Relaxed point defects in PrZn3P3 (P63/mmc)

Each is one defect in a periodic cell, named by the atoms that it adds and removes. Nearby atoms may have rearranged, and its site needn't be the most stable one. Unless it was free, the lattice is the bulk crystal's, which may come from another functional.

One P vacancy (P41Pr14Zn42, charge +3), loosely relaxed in r2SCAN:
97
Lattice="8.0626 6.9824 0 10.0782 -3.4912 0 4.0313 0 -20.1094" pbc="T T T"
P 20.162 2.346 -18.35
P 14.096 5.815 -18.361
P 10.09 -1.144 -18.345
P 8.065 2.342 -18.349
P 12.093 2.329 -18.346
P 16.134 2.309 -18.348
Zn 16.119 4.656 -17.467
Zn 18.109 1.145 -17.423
Zn 10.101 1.187 -17.431
Zn 12.059 4.702 -17.426
Zn 6.617 0.829 -17.27
Zn 11.533 -2.635 -17.208
Zn 14.094 1.82 -17.231
P 12.408 -2.344 -15.101
Zn 14.399 -1.18 -15.06
P 14.437 1.137 -15.072
P 10.38 1.158 -15.083
P 18.466 1.164 -15.082
P 12.422 4.628 -15.085
P 16.433 4.647 -15.106
P 6.351 1.171 -15.031
Zn 16.437 2.321 -14.851
Zn 10.351 -1.154 -14.817
Zn 8.361 2.339 -14.821
Zn 12.363 2.303 -14.806
Zn 10.396 5.784 -14.836
Zn 14.397 5.797 -14.81
Zn 12.084 -2.308 -12.688
Zn 10.07 1.187 -12.671
Zn 14.101 1.177 -12.673
Zn 8.047 4.659 -12.677
Zn 12.089 4.67 -12.677
Zn 16.122 4.652 -12.684
Zn 6.051 1.157 -12.627
P 6.054 -1.169 -11.863
P 10.076 -1.156 -11.885
P 14.112 -1.162 -11.892
P 8.065 2.333 -11.854
P 12.098 2.334 -11.871
P 16.122 2.331 -11.868
P 10.077 5.827 -11.877
Pr 4.036 -0.001 -10.051
Pr 12.095 0.002 -10.054
Pr 18.15 3.499 -10.051
Pr 8.08 -0.001 -10.04
Pr 6.054 3.495 -10.048
Pr 10.091 3.495 -10.044
Pr 14.117 3.495 -10.039
P 12.115 -2.322 -8.262
P 6.062 1.164 -8.26
P 10.099 1.168 -8.257
P 14.126 1.164 -8.253
P 8.083 4.658 -8.256
P 12.113 4.66 -8.256
P 16.146 4.653 -8.255
Zn 6.081 -1.168 -7.43
Zn 10.116 -1.167 -7.427
Zn 14.138 -1.164 -7.429
Zn 8.09 2.324 -7.431
Zn 12.13 2.33 -7.424
Zn 16.161 2.313 -7.428
Zn 10.116 5.824 -7.425
Zn 9.71 1.154 -5.16
Zn 15.76 4.647 -5.159
Zn 11.733 -2.328 -5.129
P 5.666 -1.167 -5.053
P 9.691 -1.172 -5.054
Zn 5.695 1.16 -5.141
Zn 13.733 1.164 -5.12
Zn 7.701 4.66 -5.129
Zn 11.735 4.656 -5.134
P 9.695 5.819 -5.051
P 13.73 -1.169 -5.049
P 7.681 2.331 -5.049
P 11.697 2.326 -5.046
P 15.732 2.319 -5.045
Zn 6.068 -1.17 -2.718
Zn 10.109 -1.177 -2.71
Zn 4.059 2.336 -2.722
Zn 8.119 2.3 -2.721
Zn 12.126 2.343 -2.711
Zn 16.172 2.335 -2.721
Zn 10.144 5.827 -2.722
P 8.09 -2.318 -1.806
P 10.099 1.136 -1.802
P 2.02 1.181 -1.813
P 6.064 1.178 -1.84
P 14.135 1.166 -1.826
P 8.083 4.654 -1.84
P 12.112 4.66 -1.84
Pr 7.939 0.084 -0.153
Pr 8.079 6.858 -0.166
Pr 4.009 -0.002 -0.06
Pr 12.223 0.064 -0.149
Pr 10.118 3.46 -0.053
Pr 6.068 3.482 -0.002
Pr 14.12 3.54 -0.039

One P vacancy (P41Pr14Zn42, charge +1), loosely relaxed in r2SCAN:
97
Lattice="8.0626 6.9824 0 10.0782 -3.4912 0 4.0313 0 -20.1094" pbc="T T T"
P 10.07 -1.171 -18.344
P 14.109 -1.156 -18.342
P 8.061 2.33 -18.327
P 12.084 2.328 -18.329
P 16.133 2.322 -18.331
P 20.161 2.334 -18.34
P 14.107 5.827 -18.327
Zn 12.092 -2.311 -17.495
Zn 6.043 1.171 -17.483
Zn 10.069 1.166 -17.486
Zn 14.109 1.172 -17.486
Zn 18.147 1.163 -17.485
Zn 12.091 4.668 -17.483
Zn 16.118 4.655 -17.485
P 12.114 -2.336 -15.094
Zn 10.096 -1.177 -15.086
Zn 14.124 -1.184 -15.078
P 6.065 1.149 -15.083
P 10.097 1.158 -15.083
P 14.132 1.152 -15.086
P 18.156 1.153 -15.081
Zn 8.072 2.309 -15.084
Zn 12.107 2.305 -15.079
Zn 16.139 2.315 -15.089
P 12.108 4.641 -15.083
P 16.147 4.65 -15.081
Zn 10.087 5.801 -15.081
Zn 14.117 5.794 -15.086
Zn 12.091 -2.314 -12.688
Zn 6.044 1.169 -12.684
Zn 10.073 1.165 -12.681
Zn 14.103 1.171 -12.685
Zn 8.055 4.657 -12.68
Zn 12.096 4.667 -12.681
Zn 16.123 4.652 -12.68
P 6.049 -1.168 -11.826
P 10.072 -1.158 -11.828
P 14.106 -1.161 -11.843
P 8.054 2.322 -11.834
P 12.098 2.327 -11.839
P 16.126 2.326 -11.826
P 10.075 5.829 -11.844
Pr 4.026 0.011 -10.056
Pr 10.082 3.489 -10.059
Pr 8.058 0.004 -10.035
Pr 12.104 0 -10.046
Pr 16.113 0.001 -10.049
Pr 14.114 3.472 -10.042
Pr 18.144 3.492 -10.04
P 10.077 1.164 -8.254
P 8.077 4.65 -8.26
P 12.104 4.656 -8.259
P 12.13 -2.309 -8.164
P 6.009 1.189 -8.167
P 16.125 4.651 -8.247
P 14.113 1.131 -8.143
Zn 6.054 -1.168 -7.425
Zn 10.07 -1.174 -7.427
Zn 8.075 2.315 -7.426
Zn 12.084 2.339 -7.426
Zn 16.151 2.32 -7.428
Zn 10.079 5.799 -7.43
Zn 14.108 -1.165 -7.284
Zn 8.068 -2.331 -5.029
Zn 12.228 -2.237 -5.034
P 10.133 -1.168 -5.03
P 6.037 -1.094 -5.03
Zn 14.058 1.12 -5.027
Zn 9.928 1.165 -5.031
Zn 5.854 1.266 -5.022
P 11.998 2.261 -5.027
P 16.092 2.292 -5.028
P 7.923 2.404 -5.03
Zn 12.131 4.626 -5.031
Zn 8.097 4.734 -5.028
P 10.15 5.888 -5.029
Zn 4.036 2.315 -2.777
Zn 6.058 -1.178 -2.636
Zn 10.072 -1.169 -2.632
Zn 8.076 2.32 -2.635
Zn 12.094 2.333 -2.629
Zn 16.147 2.321 -2.629
Zn 10.079 5.799 -2.63
P 14.116 1.119 -1.911
P 2.054 1.186 -1.894
P 6.015 1.183 -1.895
P 8.068 -2.33 -1.813
P 10.08 1.166 -1.805
P 8.074 4.652 -1.804
P 12.103 4.654 -1.803
Pr 0.007 -0.001 -0.023
Pr 4.023 0.005 -0.008
Pr 8.06 0.004 -0.019
Pr 12.102 -0.002 -0.015
Pr 6.045 3.495 -0.009
Pr 10.076 3.493 0.001
Pr 14.117 3.473 -0.02

One P vacancy (P41Pr14Zn42, charge +2, atomic moments summing to 0.3 μB), relaxed in r2SCAN:
97
Lattice="8.0626 6.9824 0 10.0782 -3.4912 0 4.0313 0 -20.1094" pbc="T T T"
P 10.09 -1.152 -18.344
P 8.073 2.336 -18.34
P 12.089 2.332 -18.345
P 16.136 2.313 -18.347
P 20.157 2.334 -18.341
P 14.108 5.8 -18.348
Zn 16.13 4.647 -17.476
Zn 18.113 1.149 -17.442
Zn 10.097 1.175 -17.45
Zn 12.062 4.693 -17.44
Zn 11.623 -2.587 -17.269
Zn 6.49 0.892 -17.335
Zn 14.094 1.71 -17.29
P 12.403 -2.343 -15.104
Zn 14.399 -1.187 -15.116
P 14.435 1.135 -15.083
P 6.353 1.164 -15.054
P 10.388 1.157 -15.087
P 18.464 1.16 -15.086
P 12.419 4.631 -15.085
P 16.436 4.642 -15.101
Zn 8.361 2.331 -14.885
Zn 16.434 2.314 -14.886
Zn 10.391 5.786 -14.882
Zn 14.402 5.792 -14.865
Zn 10.351 -1.159 -14.842
Zn 12.374 2.307 -14.839
Zn 12.084 -2.307 -12.696
Zn 6.034 1.164 -12.654
Zn 10.065 1.185 -12.685
Zn 14.096 1.174 -12.684
Zn 8.045 4.655 -12.687
Zn 12.086 4.673 -12.687
Zn 16.118 4.652 -12.69
P 6.049 -1.164 -11.866
P 10.074 -1.156 -11.878
P 14.105 -1.158 -11.883
P 8.057 2.328 -11.862
P 12.093 2.334 -11.871
P 16.12 2.329 -11.867
P 10.072 5.828 -11.878
Pr 4.034 0.003 -10.053
Pr 12.099 0.006 -10.051
Pr 8.07 0.004 -10.042
Pr 6.051 3.495 -10.048
Pr 10.082 3.495 -10.047
Pr 14.115 3.493 -10.043
Pr 18.146 3.492 -10.05
P 12.11 -2.325 -8.263
P 6.059 1.166 -8.259
P 10.095 1.167 -8.256
P 14.126 1.165 -8.256
P 8.081 4.655 -8.258
P 12.109 4.659 -8.262
P 16.141 4.655 -8.257
Zn 6.072 -1.166 -7.42
Zn 10.11 -1.171 -7.419
Zn 14.136 -1.163 -7.422
Zn 8.087 2.32 -7.417
Zn 12.127 2.329 -7.419
Zn 16.159 2.316 -7.419
Zn 10.112 5.82 -7.419
Zn 7.715 -2.315 -5.123
Zn 11.744 -2.318 -5.095
Zn 5.7 1.17 -5.102
Zn 9.726 1.177 -5.107
Zn 13.755 1.171 -5.098
Zn 7.708 4.674 -5.099
Zn 11.741 4.662 -5.103
P 5.674 -1.157 -5.046
P 9.707 -1.152 -5.046
P 13.74 -1.159 -5.042
P 7.688 2.344 -5.038
P 11.719 2.335 -5.045
P 15.746 2.338 -5.04
P 9.705 5.827 -5.045
Zn 6.075 -1.17 -2.698
Zn 10.117 -1.182 -2.689
Zn 4.063 2.333 -2.693
Zn 8.108 2.309 -2.694
Zn 12.126 2.337 -2.692
Zn 16.153 2.32 -2.693
Zn 10.124 5.815 -2.693
P 8.086 -2.33 -1.817
P 2.034 1.167 -1.82
P 6.072 1.167 -1.814
P 10.104 1.151 -1.824
P 14.12 1.156 -1.813
P 8.076 4.658 -1.817
P 12.113 4.658 -1.838
Pr 4.03 -0.006 -0.056
Pr 8.02 0.04 -0.113
Pr 12.16 0.03 -0.093
Pr 10.099 3.477 -0.057
Pr 8.078 6.928 -0.109
Pr 6.059 3.49 -0.026
Pr 14.119 3.507 -0.047

One Pr vacancy (P42Pr13Zn42, charge -3), loosely relaxed in r2SCAN:
97
Lattice="8.0626 6.9824 0 10.0782 -3.4912 0 4.0313 0 -20.1094" pbc="T T T"
Pr 18.229 3.479 -20.099
Pr 14.068 3.567 -20.107
P 10.079 -1.161 -18.32
P 14.108 -1.147 -18.287
P 8.051 2.328 -18.322
P 12.081 2.331 -18.322
P 16.114 2.331 -18.329
P 20.143 2.322 -18.273
P 14.115 5.817 -18.287
Zn 12.095 4.712 -17.551
Zn 12.137 -2.336 -17.549
Zn 6.003 1.146 -17.547
Zn 10.063 1.169 -17.523
Zn 14.106 1.15 -17.508
Zn 18.149 1.188 -17.507
Zn 16.093 4.675 -17.504
Zn 14.151 -1.156 -15.365
Zn 10.115 5.807 -15.381
Zn 14.158 5.805 -15.365
Zn 10.136 -1.171 -15.263
Zn 8.086 2.325 -15.267
Zn 12.133 2.337 -15.256
Zn 16.166 2.33 -15.249
P 12.151 -2.327 -15.087
P 6.088 1.163 -15.09
P 10.124 1.174 -15.096
P 14.156 1.177 -15.067
P 18.186 1.168 -15.063
P 12.143 4.666 -15.085
P 16.186 4.664 -15.065
Zn 12.092 -2.314 -12.714
Zn 6.033 1.167 -12.718
Zn 10.068 1.169 -12.704
Zn 14.096 1.174 -12.694
Zn 8.055 4.652 -12.691
Zn 12.084 4.674 -12.713
Zn 16.115 4.653 -12.691
P 6.041 -1.162 -11.842
P 10.072 -1.161 -11.847
P 14.107 -1.16 -11.845
P 8.055 2.32 -11.847
P 12.084 2.333 -11.849
P 16.122 2.323 -11.839
P 10.069 5.829 -11.845
Pr 4.029 0.01 -10.062
Pr 8.06 0 -10.053
Pr 12.104 0.002 -10.056
Pr 16.118 0.002 -10.055
Pr 10.072 3.493 -10.057
Pr 14.113 3.487 -10.057
Pr 18.134 3.491 -10.051
P 12.098 -2.33 -8.27
P 6.05 1.167 -8.277
P 10.086 1.164 -8.268
P 14.117 1.171 -8.262
P 8.062 4.653 -8.271
P 12.093 4.657 -8.27
P 16.127 4.658 -8.272
Zn 6.051 -1.162 -7.422
Zn 10.083 -1.177 -7.402
Zn 14.116 -1.163 -7.421
Zn 8.073 2.317 -7.418
Zn 12.103 2.328 -7.413
Zn 16.136 2.33 -7.395
Zn 10.074 5.815 -7.403
P 3.986 2.321 -5.05
P 5.987 -1.174 -5.049
P 10.029 -1.178 -5.03
P 8.018 2.311 -5.046
P 12.048 2.316 -5.021
P 16.085 2.325 -5.023
P 10.019 5.816 -5.029
Zn 6.006 1.16 -4.865
Zn 10.04 1.152 -4.856
Zn 12.035 4.662 -4.854
Zn 14.086 1.165 -4.848
Zn 8.014 -2.316 -4.748
Zn 12.057 -2.318 -4.729
Zn 8.021 4.645 -4.743
Zn 6.077 -1.179 -2.611
Zn 10.074 -1.218 -2.564
Zn 4.02 2.309 -2.607
Zn 8.063 2.342 -2.605
Zn 12.104 2.327 -2.594
Zn 16.171 2.347 -2.562
Zn 10.033 5.832 -2.568
P 8.053 -2.324 -1.825
P 2.027 1.174 -1.839
P 6.053 1.165 -1.783
P 10.09 1.163 -1.794
P 14.116 1.17 -1.797
P 8.066 4.639 -1.823
P 12.091 4.657 -1.796
Pr 8.107 -0.073 -0.011
Pr 12.041 -0.064 0.002
Pr 3.939 0.01 -0.018
Pr 6.092 3.566 -0.009

One Zn vacancy (P42Pr14Zn41, charge -2), loosely relaxed in r2SCAN:
97
Lattice="8.0626 6.9824 0 10.0782 -3.4912 0 4.0313 0 -20.1094" pbc="T T T"
P 10.072 -1.166 -18.304
P 14.106 -1.158 -18.306
P 8.058 2.327 -18.305
P 12.089 2.331 -18.312
P 16.117 2.327 -18.309
P 20.147 2.328 -18.298
P 14.103 5.82 -18.307
Zn 12.089 -2.313 -17.473
Zn 6.037 1.173 -17.475
Zn 10.071 1.164 -17.479
Zn 14.1 1.175 -17.473
Zn 18.133 1.163 -17.473
Zn 12.091 4.665 -17.474
Zn 16.113 4.655 -17.474
P 12.17 -2.322 -15.065
P 6.113 1.174 -15.069
P 10.152 1.174 -15.072
P 14.183 1.177 -15.066
P 18.218 1.17 -15.067
P 12.173 4.666 -15.068
P 16.205 4.661 -15.069
Zn 10.15 -1.166 -15.002
Zn 14.169 -1.158 -15.02
Zn 8.121 2.324 -15.012
Zn 12.156 2.329 -15.013
Zn 16.193 2.323 -15.008
Zn 10.146 5.816 -15.012
Zn 14.181 5.819 -15.003
Zn 10.067 1.183 -12.651
Zn 16.119 4.654 -12.652
Zn 12.101 -2.313 -12.644
Zn 6.026 1.179 -12.647
Zn 14.096 1.167 -12.646
Zn 8.055 4.66 -12.649
Zn 12.09 4.665 -12.649
P 10.091 -1.156 -11.84
P 14.104 -1.157 -11.818
P 6.037 -1.146 -11.837
P 8.042 2.335 -11.827
P 12.086 2.322 -11.826
P 16.11 2.312 -11.836
P 10.084 5.827 -11.828
Pr 8.068 -0.005 -10.035
Pr 10.081 3.502 -10.039
Pr 14.111 3.491 -10.033
Pr 18.134 3.492 -10.042
Pr 12.143 -0.021 -9.936
Pr 16.083 -0.008 -9.928
Pr 4.03 0.058 -9.93
P 12.022 -2.357 -8.254
P 6.123 1.133 -8.252
P 14.117 1.239 -8.256
P 16.128 4.656 -8.257
P 10.097 1.174 -8.247
P 8.065 4.65 -8.243
P 12.088 4.671 -8.245
Zn 6.074 -1.155 -7.432
Zn 10.073 -1.181 -7.433
Zn 8.084 2.302 -7.431
Zn 12.125 2.347 -7.435
Zn 16.116 2.339 -7.43
Zn 10.059 5.836 -7.433
Zn 12.096 -2.293 -5.374
Zn 14.059 1.083 -5.379
Zn 5.935 1.194 -5.391
Zn 7.998 -2.337 -5.118
Zn 10.02 1.157 -5.135
Zn 8.009 4.644 -5.147
Zn 12.028 4.643 -5.137
P 5.974 -1.164 -5.028
P 10.021 -1.194 -5.026
P 3.975 2.31 -5.004
P 7.981 2.299 -5.027
P 12.043 2.295 -5.03
P 16.044 2.297 -5.026
P 10.009 5.823 -5.027
Zn 4.035 2.328 -2.702
Zn 12.125 2.33 -2.655
Zn 10.081 5.85 -2.651
Zn 10.101 -1.185 -2.645
Zn 6.054 -1.14 -2.65
Zn 8.056 2.314 -2.65
Zn 16.118 2.317 -2.645
P 8.064 -2.325 -1.792
P 2.017 1.171 -1.757
P 6.056 1.166 -1.762
P 10.088 1.164 -1.796
P 14.113 1.172 -1.772
P 8.069 4.658 -1.797
P 12.093 4.664 -1.797
Pr 4.029 0.007 -0.015
Pr 8.062 -0.006 -0.011
Pr 12.11 0.003 -0.018
Pr 6.034 3.499 -0.019
Pr 10.082 3.5 -0.019
Pr 14.108 3.49 -0.009
Pr 18.134 3.49 -0.005

One Zn vacancy (P42Pr14Zn41, charge -1, atomic moments summing to 0.6 μB), loosely relaxed in r2SCAN:
97
Lattice="8.0626 6.9824 0 10.0782 -3.4912 0 4.0313 0 -20.1094" pbc="T T T"
Pr 8.023 0.02 -20.101
Pr 12.059 0.006 -20.095
Pr 16.103 0.002 -20.1
Pr 10.032 3.5 -20.103
Pr 14.072 3.509 -20.107
Pr 18.106 3.499 -20.094
Pr 22.136 3.498 -20.091
P 10.036 -1.156 -18.282
P 14.066 -1.149 -18.278
P 8.024 2.34 -18.277
P 12.047 2.346 -18.287
P 16.073 2.341 -18.287
P 20.108 2.334 -18.28
P 14.066 5.83 -18.283
Zn 12.042 -2.313 -17.443
Zn 5.995 1.181 -17.448
Zn 10.03 1.172 -17.448
Zn 14.048 1.192 -17.445
Zn 18.077 1.182 -17.446
Zn 12.043 4.68 -17.444
Zn 16.071 4.67 -17.445
P 12.385 -2.317 -15.052
Zn 10.354 -1.161 -15.052
Zn 14.381 -1.157 -15.078
P 6.335 1.173 -15.057
P 10.368 1.174 -15.057
P 14.392 1.173 -15.053
P 18.426 1.175 -15.054
Zn 8.33 2.334 -15.075
Zn 12.359 2.339 -15.057
Zn 16.388 2.332 -15.064
P 12.383 4.67 -15.051
P 16.418 4.662 -15.052
Zn 10.346 5.826 -15.063
Zn 14.385 5.821 -15.061
Zn 12.058 -2.299 -12.66
Zn 5.996 1.181 -12.668
Zn 10.027 1.18 -12.668
Zn 14.055 1.176 -12.659
Zn 8.002 4.67 -12.665
Zn 12.047 4.683 -12.66
Zn 16.074 4.666 -12.663
P 10.058 -1.151 -11.826
P 14.078 -1.151 -11.821
P 6.004 -1.138 -11.825
P 8.013 2.345 -11.824
P 12.052 2.332 -11.824
P 16.074 2.324 -11.822
P 10.046 5.839 -11.826
Pr 10.049 3.503 -10.06
Pr 8.034 0.004 -10.047
Pr 12.119 -0.021 -9.955
Pr 4.008 0.062 -9.957
Pr 14.081 3.5 -10.043
Pr 18.107 3.496 -10.05
Pr 16.051 -0.017 -9.949
P 12.006 -2.351 -8.227
P 6.082 1.136 -8.229
P 10.066 1.181 -8.235
P 14.083 1.244 -8.226
P 8.031 4.645 -8.228
P 12.051 4.682 -8.231
P 16.101 4.662 -8.241
Zn 6.04 -1.163 -7.443
Zn 10.042 -1.173 -7.448
Zn 8.05 2.298 -7.441
Zn 16.094 2.346 -7.44
Zn 12.076 2.364 -7.442
Zn 10.015 5.825 -7.442
Zn 12.083 -2.342 -5.51
Zn 14.008 1.032 -5.517
Zn 5.879 1.134 -5.513
Zn 7.971 -2.385 -5.167
Zn 9.98 1.099 -5.169
Zn 7.975 4.596 -5.182
Zn 11.995 4.594 -5.171
P 5.962 -1.191 -5.016
P 10.028 -1.233 -5.018
P 3.961 2.295 -4.978
P 7.947 2.265 -5.012
P 12.022 2.263 -5.015
P 16.018 2.262 -5.014
P 9.995 5.803 -5.009
Zn 3.991 2.338 -2.667
Zn 10.059 -1.17 -2.623
Zn 6.014 -1.136 -2.625
Zn 8.016 2.321 -2.62
Zn 12.09 2.331 -2.626
Zn 16.067 2.329 -2.619
Zn 10.043 5.853 -2.621
P 8.03 -2.314 -1.78
P 1.977 1.179 -1.751
P 6.016 1.173 -1.754
P 10.051 1.175 -1.782
P 14.075 1.178 -1.752
P 8.025 4.671 -1.786
P 12.06 4.668 -1.78

One interstitial P atom (P43Pr14Zn42, charge +1), loosely relaxed in r2SCAN:
99
Lattice="8.0626 6.9824 0 10.0782 -3.4912 0 4.0313 0 -20.1094" pbc="T T T"
Pr 8.032 0.004 -20.059
Pr 16.085 0.004 -20.094
Pr 10.058 3.49 -20.065
Pr 14.065 3.501 -20.074
Pr 18.105 3.504 -20.103
Pr 22.136 3.495 -20.087
Pr 12.077 -0.004 -20.032
P 10.021 -1.175 -18.298
P 14.069 -1.155 -18.292
P 7.999 2.344 -18.311
P 12.037 2.342 -18.288
P 16.076 2.333 -18.317
P 20.093 2.338 -18.306
P 14.049 5.836 -18.304
Zn 12.016 -2.328 -17.46
Zn 5.971 1.191 -17.454
Zn 9.992 1.174 -17.464
Zn 14.042 1.195 -17.461
Zn 18.061 1.177 -17.456
Zn 12.019 4.691 -17.462
Zn 16.043 4.674 -17.469
P 12.343 -2.364 -15.093
Zn 10.291 -1.209 -15.084
Zn 14.343 -1.211 -15.079
P 6.303 1.119 -15.094
P 10.313 1.12 -15.104
P 14.342 1.122 -15.098
P 18.385 1.134 -15.091
Zn 8.287 2.297 -15.093
Zn 12.304 2.289 -15.092
Zn 16.336 2.279 -15.083
P 12.342 4.617 -15.098
P 16.369 4.605 -15.104
Zn 10.305 5.782 -15.083
Zn 14.336 5.773 -15.082
Zn 11.973 -2.267 -12.721
Zn 5.923 1.215 -12.724
Zn 9.943 1.23 -12.729
Zn 13.986 1.214 -12.728
Zn 18.022 1.207 -12.718
Zn 11.975 4.707 -12.73
Zn 16.005 4.718 -12.735
P 5.946 -1.098 -11.895
P 9.954 -1.106 -11.903
P 14.011 -1.123 -11.898
P 7.948 2.368 -11.873
P 11.977 2.383 -11.917
P 16.013 2.369 -11.911
P 9.975 5.862 -11.896
Pr 3.923 0.043 -10.11
Pr 7.979 0.045 -10.071
Pr 12.005 0.051 -10.147
Pr 16.03 0.06 -10.107
Pr 9.992 3.533 -10.088
Pr 18.034 3.53 -10.137
Pr 14.017 3.551 -10.141
P 11.964 -2.292 -8.392
P 14.016 1.265 -8.394
P 10.002 1.202 -8.275
P 7.971 4.716 -8.286
P 11.998 4.708 -8.286
P 16.03 4.692 -8.287
P 5.944 1.219 -8.164
Zn 13.966 -1.083 -7.731
Zn 9.996 -1.144 -7.476
Zn 8.031 2.422 -7.451
Zn 12.019 2.382 -7.473
Zn 16.016 2.358 -7.472
Zn 9.979 5.909 -7.466
Zn 5.946 -1.206 -7.444
P 13.204 -0.567 -5.638
Zn 6.37 0.914 -5.521
P 10.074 -1.253 -5.065
P 16.18 2.123 -5.074
P 12.068 2.435 -5.057
P 10.108 5.813 -5.055
P 6.196 -1.336 -5.015
Zn 10.177 1.092 -4.98
P 8.19 2.238 -5.013
Zn 16.207 4.438 -4.983
Zn 8.151 4.558 -5.034
Zn 12.132 4.734 -5.035
P 4.481 1.81 -4.556
Zn 11.99 -2.419 -4.511
Zn 14.065 1.423 -4.478
Zn 6.002 -1.124 -2.633
Zn 9.965 -1.083 -2.631
Zn 7.979 2.322 -2.62
Zn 11.962 2.393 -2.632
Zn 16.175 2.373 -2.637
Zn 10.036 5.747 -2.618
Zn 4.073 2.296 -2.362
P 14.072 1.183 -1.874
P 8.027 -2.309 -1.799
P 1.967 1.172 -1.844
P 10.026 1.189 -1.787
P 8.027 4.656 -1.785
P 12.062 4.679 -1.783
P 6.064 1.138 -1.66

One interstitial P atom (P43Pr14Zn42, charge +3), loosely relaxed in r2SCAN:
99
Lattice="8.0626 6.9824 0 10.0782 -3.4912 0 4.0313 0 -20.1094" pbc="T T T"
Pr 8.019 -0.027 -20.057
Pr 12.045 -0.002 -20.063
Pr 16.068 -0.009 -20.06
Pr 10.046 3.477 -20.052
Pr 14.065 3.48 -20.052
Pr 18.106 3.493 -20.063
Pr 22.118 3.483 -20.05
P 10.022 -1.173 -18.289
P 14.06 -1.168 -18.303
P 7.995 2.321 -18.304
P 12.04 2.317 -18.289
P 16.071 2.31 -18.307
P 20.095 2.317 -18.29
P 14.048 5.805 -18.289
Zn 12.026 -2.338 -17.443
Zn 5.975 1.151 -17.439
Zn 10.004 1.158 -17.438
Zn 14.039 1.151 -17.44
Zn 18.063 1.163 -17.439
Zn 12.01 4.646 -17.433
Zn 16.047 4.647 -17.435
P 12.453 -2.268 -15.088
Zn 6.384 -1.116 -15.082
Zn 10.417 -1.111 -15.085
Zn 14.454 -1.115 -15.08
P 6.41 1.218 -15.085
P 10.431 1.222 -15.082
P 14.463 1.217 -15.085
P 18.496 1.228 -15.082
Zn 8.399 2.39 -15.087
Zn 12.425 2.379 -15.089
Zn 16.455 2.381 -15.085
P 12.452 4.71 -15.079
P 16.483 4.71 -15.082
Zn 10.419 5.873 -15.087
Zn 12.024 -2.34 -12.737
Zn 5.975 1.142 -12.735
Zn 10.002 1.154 -12.731
Zn 14.032 1.151 -12.736
Zn 12.018 4.639 -12.731
Zn 16.049 4.645 -12.73
Zn 7.986 4.654 -12.732
P 5.991 -1.178 -11.861
P 10.017 -1.178 -11.876
P 14.057 -1.184 -11.876
P 8.003 2.316 -11.875
P 12.04 2.316 -11.873
P 16.065 2.32 -11.871
P 10.025 5.802 -11.875
Pr 3.978 -0.017 -10.12
Pr 8.03 -0.006 -10.12
Pr 12.045 -0.017 -10.126
Pr 16.084 -0.004 -10.113
Pr 10.028 3.475 -10.112
Pr 14.062 3.473 -10.114
Pr 18.107 3.474 -10.112
P 12.048 -2.352 -8.271
P 10.029 1.156 -8.272
P 14.072 1.15 -8.27
P 8.014 4.642 -8.288
P 6.011 1.159 -8.219
P 12.032 4.646 -8.224
P 16.084 4.63 -8.212
Zn 5.991 -1.186 -7.537
Zn 10.044 -1.176 -7.507
Zn 14.05 -1.181 -7.515
Zn 12.047 2.307 -7.512
Zn 16.068 2.206 -7.437
Zn 8.118 2.357 -7.435
Zn 9.958 5.847 -7.446
P 12.05 -0.035 -5.742
Zn 7.937 -2.308 -5.632
Zn 5.994 1.088 -5.626
Zn 12.122 4.676 -5.576
P 6.003 -1.17 -5.017
P 10.233 -1.11 -4.991
P 11.988 2.152 -5.019
P 7.845 2.342 -5.027
P 3.826 2.426 -4.99
P 16.159 2.435 -5.029
Zn 8.004 4.645 -5.033
P 10.083 5.637 -5.035
Zn 2.031 0.879 -4.391
Zn 9.798 1.267 -4.431
Zn 14.221 1.34 -4.393
Zn 6.001 -1.174 -2.636
Zn 7.881 2.351 -2.599
Zn 12.035 2.367 -2.561
Zn 16.192 2.405 -2.598
Zn 10.055 5.657 -2.595
Zn 9.996 -1.205 -2.549
Zn 4.021 2.287 -2.545
P 10.007 1.166 -1.854
P 8.015 -2.312 -1.789
P 1.969 1.124 -1.839
P 5.98 1.14 -1.778
P 14.082 1.166 -1.849
P 8.02 4.643 -1.772
P 12.07 4.637 -1.784
